Relaxed point defects in ZrTaC2 (P63/mmc)

Each is one defect in a periodic cell, named by the atoms that it adds and removes. Nearby atoms may have rearranged, and its site needn't be the most stable one. Unless it was free, the lattice is the bulk crystal's, which may come from another functional.

Cu in place of one Zr atom (C36CuTa18Zr17), relaxed in r2SCAN:
72
Lattice="-9.6364 0 0 4.8182 -8.3454 0 0 0 10.7267" pbc="T T T"
Zr -3.216 -5.569 0.002
Zr 3.23 -5.601 0.009
Zr -4.817 -2.781 0.021
Zr -1.58 -2.736 0.002
Zr 1.583 -2.747 0.009
Zr -6.43 0 0.002
Zr -3.16 -0.001 0.002
C -3.21 -7.417 1.437
C -0.002 -7.421 1.383
C -4.816 -4.647 1.392
C -1.61 -4.636 1.383
C 1.611 -4.634 1.386
C -6.433 -1.847 1.392
C -3.2 -1.848 1.392
C 3.185 -7.411 1.455
C -0.007 -1.881 1.455
Ta -4.827 -6.515 2.644
Ta -1.592 -6.483 2.649
Ta -8.055 -0.923 2.644
Ta -1.594 -0.92 2.647
Ta 1.582 -6.48 2.667
Ta -6.426 -3.71 2.678
Ta -3.211 -3.709 2.673
Ta -0.003 -3.736 2.667
Ta -4.818 -0.927 2.673
C -3.217 -7.421 3.988
C -0.004 -7.426 3.984
C 3.207 -7.418 3.997
C -4.821 -4.643 3.979
C -1.615 -4.636 3.984
C 1.609 -4.635 3.989
C -6.431 -1.854 3.979
C -3.211 -1.854 3.98
C -0.002 -1.859 3.997
Zr -3.218 -5.57 5.362
Zr -0.003 -5.565 5.369
Zr 3.212 -5.57 5.368
Zr -4.822 -2.784 5.369
Zr -1.607 -2.779 5.366
Zr 1.6 -2.779 5.368
Zr -6.433 -0.002 5.362
Zr -3.21 -0.002 5.366
Zr -0.004 -0.002 5.363
C -4.82 -6.495 6.735
C -3.211 -3.716 6.747
C -8.035 -0.927 6.735
C -4.824 -0.923 6.747
C -1.611 -0.93 6.732
C -1.612 -6.494 6.753
C 1.608 -6.496 6.755
C -6.431 -3.713 6.751
C -0.003 -3.704 6.755
Ta -3.229 -7.428 8.075
Ta 0.003 -7.42 8.058
Ta 3.223 -7.432 8.081
Ta -4.82 -4.619 8.078
Ta -1.606 -4.633 8.058
Ta 1.609 -4.635 8.068
Ta -6.41 -1.865 8.078
Ta -3.238 -1.869 8.067
Ta -0.007 -1.839 8.081
C -4.817 -6.482 9.288
C -1.606 -6.491 9.338
C 1.619 -6.496 9.344
C -3.209 -3.713 9.348
C 0.002 -3.696 9.344
C -8.022 -0.931 9.288
C -4.82 -0.923 9.348
C -1.637 -0.945 9.274
C -6.428 -3.711 9.353
Cu -4.452 -8.138 10.607
Zr 0.006 -5.56 10.715

Cu in place of one Ta atom (C36CuTa17Zr18), relaxed in r2SCAN:
72
Lattice="-9.6364 0 0 4.8182 -8.3454 0 0 0 10.7267" pbc="T T T"
Zr 4.796 -8.344 0.014
Zr -3.215 -5.566 0.013
Zr 3.202 -5.584 0.014
C 3.131 -7.465 1.346
C -3.175 -7.428 1.414
C -0.008 -7.417 1.377
C -4.809 -4.6 1.414
C -1.597 -4.631 1.395
C 1.624 -4.644 1.399
C -6.419 -1.851 1.383
C -3.215 -1.862 1.377
C 0.003 -1.835 1.399
Ta -1.57 -6.496 2.683
Ta 1.641 -6.539 2.683
Cu -4.387 -6.242 2.683
Ta -6.417 -3.699 2.683
Ta -3.198 -3.675 2.683
Ta 0.017 -3.699 2.682
Ta -8.018 -0.926 2.683
Ta -4.802 -0.918 2.683
Ta -1.63 -0.873 2.683
C 3.131 -7.465 4.02
C -3.175 -7.428 3.953
C -0.008 -7.418 3.989
C -4.808 -4.599 3.953
C -1.597 -4.631 3.97
C 1.624 -4.644 3.966
C -6.418 -1.851 3.984
C -3.216 -1.862 3.989
C 0.002 -1.835 3.966
Zr 4.796 -8.344 5.351
Zr -3.216 -5.566 5.354
Zr 0 -5.563 5.373
Zr 3.202 -5.584 5.351
Zr -4.821 -2.78 5.385
Zr -1.605 -2.782 5.373
Zr 1.606 -2.782 5.378
Zr -6.424 -0.003 5.385
Zr -3.238 -0.015 5.397
C -4.82 -6.492 6.726
C -1.613 -6.491 6.749
C -6.421 -3.718 6.743
C -3.215 -3.715 6.749
C -0.001 -3.71 6.745
C -8.036 -0.92 6.743
C 1.601 -6.499 6.754
C -4.835 -0.937 6.765
C -1.616 -0.928 6.754
Ta -3.221 -7.426 8.046
Ta -0.01 -7.408 8.046
Ta 3.216 -7.416 8.046
Ta -4.83 -4.64 8.046
Ta -1.605 -4.636 8.046
Ta 1.605 -4.631 8.046
Ta -6.453 -1.871 8.046
Ta -3.209 -1.868 8.046
Ta 0.004 -1.859 8.046
C -1.613 -6.491 9.344
C 1.601 -6.499 9.338
C -6.421 -3.718 9.349
C -3.216 -3.715 9.344
C -0.002 -3.71 9.347
C -8.036 -0.92 9.349
C -4.835 -0.937 9.328
C -1.616 -0.928 9.338
C -4.82 -6.492 9.367
Zr 0 -5.563 10.72
Zr -4.821 -2.78 10.708
Zr -1.605 -2.782 10.72
Zr 1.606 -2.782 10.714
Zr -6.424 -0.003 10.708
Zr -3.238 -0.015 10.696

Cu in place of one C atom (C35CuTa18Zr18), relaxed in r2SCAN:
72
Lattice="-9.6364 0 0 4.8182 -8.3454 0 0 0 10.7267" pbc="T T T"
Zr -3.205 -5.559 0.027
Zr 0 -5.561 0.002
Zr 3.205 -5.559 0.027
Zr -4.818 -2.76 0.042
Zr -1.604 -2.783 0.002
Zr 1.604 -2.783 0.002
Zr -6.405 -0.011 0.042
Zr -3.231 -0.011 0.042
Zr 0 -0.009 0.027
C -3.21 -7.419 1.384
C 0 -7.414 1.386
C 3.21 -7.419 1.384
C -4.818 -4.634 1.384
C -1.613 -4.64 1.383
C 1.613 -4.64 1.383
C -6.428 -1.857 1.386
C -3.208 -1.857 1.386
C 0 -1.846 1.383
Ta -4.818 -6.491 2.679
Ta -1.604 -6.505 2.671
Ta 1.604 -6.505 2.671
Ta -6.413 -3.7 2.671
Ta -3.224 -3.7 2.671
Ta 0 -3.709 2.656
Ta -8.017 -0.921 2.671
Ta -4.818 -0.927 2.685
Ta -1.619 -0.921 2.671
C -3.214 -7.417 3.977
C 0 -7.417 3.974
C 3.214 -7.417 3.977
C -4.818 -4.639 3.977
C -1.6 -4.633 3.952
C 1.6 -4.633 3.952
C -6.425 -1.855 3.974
C -3.211 -1.855 3.974
C 0 -1.861 3.952
Zr -3.134 -5.519 5.255
Zr 3.134 -5.519 5.255
Zr 0 -0.09 5.255
Zr -1.612 -8.342 5.355
Zr 1.612 -8.342 5.355
Zr 0 -5.57 5.363
Zr -8.025 -2.779 5.363
Zr -4.818 -2.789 5.355
Zr -1.612 -2.779 5.363
C -1.592 -6.487 6.741
C 1.592 -6.487 6.741
C -6.435 -3.699 6.741
C -3.202 -3.699 6.741
C 0 -3.709 6.74
C -8.027 -0.941 6.741
C -4.818 -0.927 6.73
C -1.609 -0.941 6.741
Cu -4.818 -6.491 6.927
Ta 0 -7.45 8.034
Ta -1.619 -4.644 8.024
Ta 1.619 -4.644 8.024
Ta -6.397 -1.839 8.034
Ta -3.24 -1.839 8.034
Ta 0 -1.839 8.024
Ta -3.034 -7.521 8.159
Ta 3.034 -7.521 8.159
Ta -4.818 -4.431 8.159
C -4.818 -6.491 9.096
C 0 -3.709 9.326
C -1.591 -6.49 9.376
C 1.591 -6.49 9.376
C -6.433 -3.697 9.376
C -3.203 -3.697 9.376
C -8.024 -0.941 9.376
C -4.818 -0.927 9.375
C -1.612 -0.941 9.376
